Relaxed structures: NiAl(110) on HfO2(−111) (baddeleyite structure)

The metal film is strained to fit the substrate, and the learned potential PET-MAD placed it. DFT then relaxed the substrate's upper half and the film's two nearest planes, with the rest of the film rigid.

The substrate's slab alone (36 Hf and 72 O atoms), relaxed in r2SCAN+rVV10:
108
Lattice="9.9241 6.5133 0 -10.1822 6.5133 0 0 0 27.5861" pbc="T T F"
O 1.703 1.589 5.5
O -1.777 8.103 5.5
O 4.925 8.103 5.5
O -2.051 2.442 5.941
O -5.531 8.955 5.941
O 1.171 8.955 5.941
O -3.516 5.781 6.031
O 3.186 5.781 6.031
O -0.294 12.294 6.031
Hf -0.054 1.502 6.378
O 0.093 3.618 6.38
Hf -3.534 8.015 6.378
Hf 3.168 8.015 6.378
O -3.387 10.131 6.38
O 3.315 10.131 6.38
Hf -1.897 4.388 6.647
Hf 4.805 4.388 6.647
Hf 1.325 10.902 6.647
O -7.236 5.974 6.684
O -0.534 5.974 6.684
O 6.168 5.974 6.684
Hf -5.298 5.097 6.925
Hf 1.404 5.097 6.925
Hf -7.126 8.026 6.936
Hf -0.423 8.026 6.936
Hf 6.279 8.026 6.936
Hf -2.076 11.61 6.925
O -3.848 3.661 7.434
O 2.854 3.661 7.434
O -0.626 10.174 7.434
O -5.13 7.061 7.64
O 1.572 7.061 7.64
O 8.274 7.061 7.64
O 1.117 1.445 7.983
O -2.363 7.959 7.983
O 4.339 7.959 7.983
O -1.662 4.091 8.615
O 5.04 4.091 8.615
O 1.56 10.605 8.615
O -5.583 4.788 8.985
O 1.119 4.788 8.985
O -2.361 11.302 8.985
O -6.85 8.24 9.221
O -0.148 8.24 9.221
O 6.554 8.24 9.221
Hf -3.614 3.913 9.527
Hf 3.088 3.913 9.527
Hf -0.392 10.426 9.527
O -3.41 5.942 9.63
O 3.292 5.942 9.63
O -0.188 12.456 9.63
Hf -5.354 6.828 9.787
Hf 1.348 6.828 9.787
Hf 8.05 6.828 9.787
Hf 1.358 0.984 9.957
Hf -2.122 7.497 9.957
Hf 4.58 7.497 9.957
O -0.588 1.893 10.105
O -4.068 8.407 10.105
O 2.634 8.407 10.105
Hf -0.399 3.93 10.23
Hf -3.879 10.444 10.23
Hf 2.823 10.444 10.23
O -7.306 6.084 10.524
O -0.604 6.084 10.524
O 6.098 6.084 10.524
O 1.585 3.031 10.762
O -1.895 9.545 10.762
O 4.807 9.545 10.762
O -2.34 3.739 11.138
O 4.363 3.738 11.138
O 0.882 10.252 11.138
O -5.107 6.379 11.766
O 1.595 6.379 11.766
O 8.297 6.379 11.766
O 1.143 0.753 12.1
O -2.337 7.266 12.1
O 4.365 7.266 12.1
O -0.149 4.163 12.325
O -3.629 10.677 12.325
O 3.073 10.677 12.325
Hf 1.307 2.723 12.814
Hf -7.043 6.307 12.821
Hf -0.341 6.307 12.821
Hf 6.361 6.307 12.821
Hf -2.173 9.236 12.814
Hf 4.529 9.236 12.814
Hf -2.098 3.433 13.105
Hf 4.604 3.433 13.105
O -6.939 8.36 13.067
O -0.237 8.36 13.067
O 6.465 8.36 13.067
Hf 1.124 9.947 13.105
O -4.087 4.203 13.366
O 2.615 4.203 13.366
Hf -3.934 6.32 13.368
Hf 2.768 6.32 13.368
Hf 9.47 6.32 13.368
O -0.865 10.716 13.366
O -0.474 2.035 13.71
O -3.954 8.548 13.71
O 2.748 8.548 13.71
O -1.943 5.381 13.813
O 4.759 5.381 13.813
O 1.279 11.894 13.813
O -5.691 6.234 14.253
O 1.012 6.234 14.253
O 7.714 6.234 14.253

The strained film alone (44 Al and 44 Ni atoms), relaxed in r2SCAN+rVV10:
88
Lattice="9.9241 6.5133 0 -10.1822 6.5133 0 0 0 27.5861" pbc="T T F"
Al 4.413 3.546 16.453
Al 1.659 4.138 16.453
Al -1.094 4.73 16.453
Al -3.847 5.322 16.453
Al -6.601 5.915 16.453
Al -9.355 6.507 16.453
Al 7.998 7.099 16.453
Al 5.245 7.691 16.453
Al 2.491 8.283 16.453
Al -0.262 8.875 16.453
Al -3.016 9.467 16.453
Ni 2.62 1.77 16.604
Ni -0.133 2.362 16.604
Ni -2.887 2.954 16.604
Ni 6.206 5.322 16.604
Ni 3.452 5.914 16.604
Ni 0.699 6.507 16.604
Ni -2.055 7.099 16.604
Ni -4.808 7.691 16.604
Ni 4.284 10.059 16.604
Ni 1.53 10.651 16.604
Ni -1.223 11.243 16.604
Al 1.243 2.064 18.525
Al -1.51 2.656 18.525
Al -4.264 3.248 18.525
Ni 3.036 3.84 18.548
Ni 0.283 4.432 18.548
Ni -2.471 5.024 18.548
Al 7.582 5.025 18.525
Ni -5.224 5.617 18.548
Al 4.829 5.617 18.525
Ni -7.978 6.209 18.548
Al 2.075 6.209 18.525
Al -0.678 6.801 18.525
Ni 9.375 6.801 18.548
Al -3.432 7.393 18.525
Ni 6.622 7.393 18.548
Al -6.185 7.985 18.525
Ni 3.868 7.985 18.548
Ni 1.115 8.577 18.548
Ni -1.639 9.169 18.548
Ni -4.392 9.761 18.548
Al 2.907 10.354 18.525
Al 0.154 10.946 18.525
Ni 2.621 1.768 20.545
Ni -0.133 2.36 20.545
Ni -2.886 2.952 20.545
Al 4.413 3.545 20.545
Al 1.66 4.137 20.545
Al -1.094 4.729 20.545
Al -3.847 5.321 20.545
Ni 6.206 5.321 20.545
Al -6.601 5.913 20.545
Ni 3.452 5.913 20.545
Al -9.354 6.505 20.545
Ni 0.699 6.505 20.545
Ni -2.055 7.097 20.545
Al 7.998 7.097 20.545
Ni -4.808 7.689 20.545
Al 5.245 7.689 20.545
Al 2.492 8.281 20.545
Al -0.262 8.873 20.545
Al -3.015 9.466 20.545
Ni 4.284 10.058 20.545
Ni 1.531 10.65 20.545
Ni -1.223 11.242 20.545
Al 1.244 2.064 22.566
Al -1.51 2.656 22.566
Al -4.263 3.248 22.566
Ni 3.036 3.841 22.566
Ni 0.283 4.433 22.566
Ni -2.471 5.025 22.566
Al 7.583 5.025 22.566
Ni -5.224 5.617 22.566
Al 4.829 5.617 22.566
Ni -7.978 6.209 22.566
Al 2.076 6.209 22.566
Al -0.678 6.801 22.566
Ni 9.375 6.801 22.566
Al -3.431 7.393 22.566
Ni 6.622 7.393 22.566
Al -6.185 7.985 22.566
Ni 3.868 7.985 22.566
Ni 1.115 8.578 22.566
Ni -1.639 9.17 22.566
Ni -4.392 9.762 22.566
Al 2.907 10.354 22.566
Al 0.154 10.946 22.566
